Relaxed structures: R-3m PdCoO2(01-12) on F-43m GaN(110)

5 cells of PdCoO2(01-12) on 6 of GaN(110), with [01-1-1] along [1-10]; the film is strained by +3.7% and −4.2% in the plane and +0.2% along its normal. The learned potential PET-MAD placed the film on the substrate, for up to three pairs of terminations. DFT then relaxed up to 6 Å on each side of the interface, with the rest of the substrate held and the rest of the film rigid, and the same atoms of each slab alone.

The strained slab of R-3m PdCoO2(01-12) alone (25 Co, 50 O and 25 Pd atoms), relaxed in r2SCAN+rVV10:
100
Lattice="6.359 0 0 0 13.4896 0 0 0 24" pbc="T T F"
O 3.047 0.679 6.849
O 3.047 3.377 6.85
O 3.047 6.075 6.849
O 3.047 8.773 6.849
O 3.047 11.47 6.849
Pd 4.968 0.679 7.365
Co 1.936 2.028 7.359
Pd 4.968 3.377 7.365
Co 1.936 4.726 7.359
Pd 4.968 6.075 7.365
Co 1.936 7.424 7.359
Pd 4.968 8.773 7.365
Co 1.936 10.121 7.359
Pd 4.968 11.47 7.365
Co 1.936 12.819 7.359
O 0.638 0.679 7.782
O 0.638 3.377 7.782
O 0.638 6.075 7.782
O 0.638 8.773 7.782
O 0.638 11.47 7.782
O 2.267 2.027 9.169
O 2.267 4.725 9.169
O 2.267 7.423 9.169
O 2.267 10.121 9.169
O 2.267 12.819 9.169
Co 1.049 0.678 9.642
Co 1.049 3.376 9.642
Co 1.049 6.074 9.642
Co 1.049 8.772 9.642
Co 1.049 11.47 9.642
Pd 4.236 2.027 9.67
Pd 4.236 4.725 9.67
Pd 4.236 7.423 9.67
Pd 4.236 10.121 9.67
Pd 4.236 12.819 9.67
O 6.197 2.027 10.158
O 6.197 4.725 10.158
O 6.197 7.423 10.158
O 6.197 10.121 10.158
O 6.197 12.819 10.158
O 1.497 0.678 11.491
O 1.497 3.376 11.491
O 1.497 6.074 11.491
O 1.497 8.772 11.491
O 1.497 11.469 11.491
Pd 3.464 0.675 11.998
Co 0.285 2.027 12
Pd 3.464 3.373 11.998
Co 0.285 4.725 12
Pd 3.464 6.071 11.998
Co 0.285 7.423 12
Pd 3.464 8.769 11.998
Co 0.285 10.121 12
Pd 3.464 11.466 11.998
Co 0.285 12.819 12
O 5.436 0.677 12.519
O 5.436 3.375 12.519
O 5.436 6.073 12.519
O 5.436 8.771 12.519
O 5.436 11.469 12.519
O 0.736 2.026 13.838
O 0.736 4.724 13.838
O 0.736 7.422 13.838
O 0.736 10.12 13.838
O 0.736 12.817 13.838
Pd 2.696 2.026 14.325
Pd 2.696 4.724 14.325
Pd 2.696 7.422 14.325
Pd 2.696 10.12 14.325
Pd 2.696 12.818 14.325
Co 5.886 0.676 14.362
Co 5.886 3.374 14.362
Co 5.886 6.072 14.362
Co 5.886 8.77 14.362
Co 5.886 11.468 14.362
O 4.67 2.025 14.844
O 4.67 4.723 14.844
O 4.67 7.421 14.844
O 4.67 10.119 14.844
O 4.67 12.817 14.844
O 6.287 0.674 16.246
O 6.287 3.372 16.246
O 6.287 6.07 16.246
O 6.287 8.768 16.246
O 6.287 11.466 16.246
Pd 1.958 0.676 16.642
Pd 1.958 3.374 16.642
Pd 1.958 6.072 16.642
Pd 1.958 8.77 16.642
Pd 1.958 11.467 16.642
Co 4.987 2.023 16.651
Co 4.987 4.721 16.651
Co 4.987 7.419 16.651
Co 4.987 10.117 16.651
Co 4.987 12.815 16.651
O 3.883 0.674 17.171
O 3.883 3.372 17.171
O 3.883 6.07 17.171
O 3.883 8.768 17.171
O 3.883 11.466 17.171
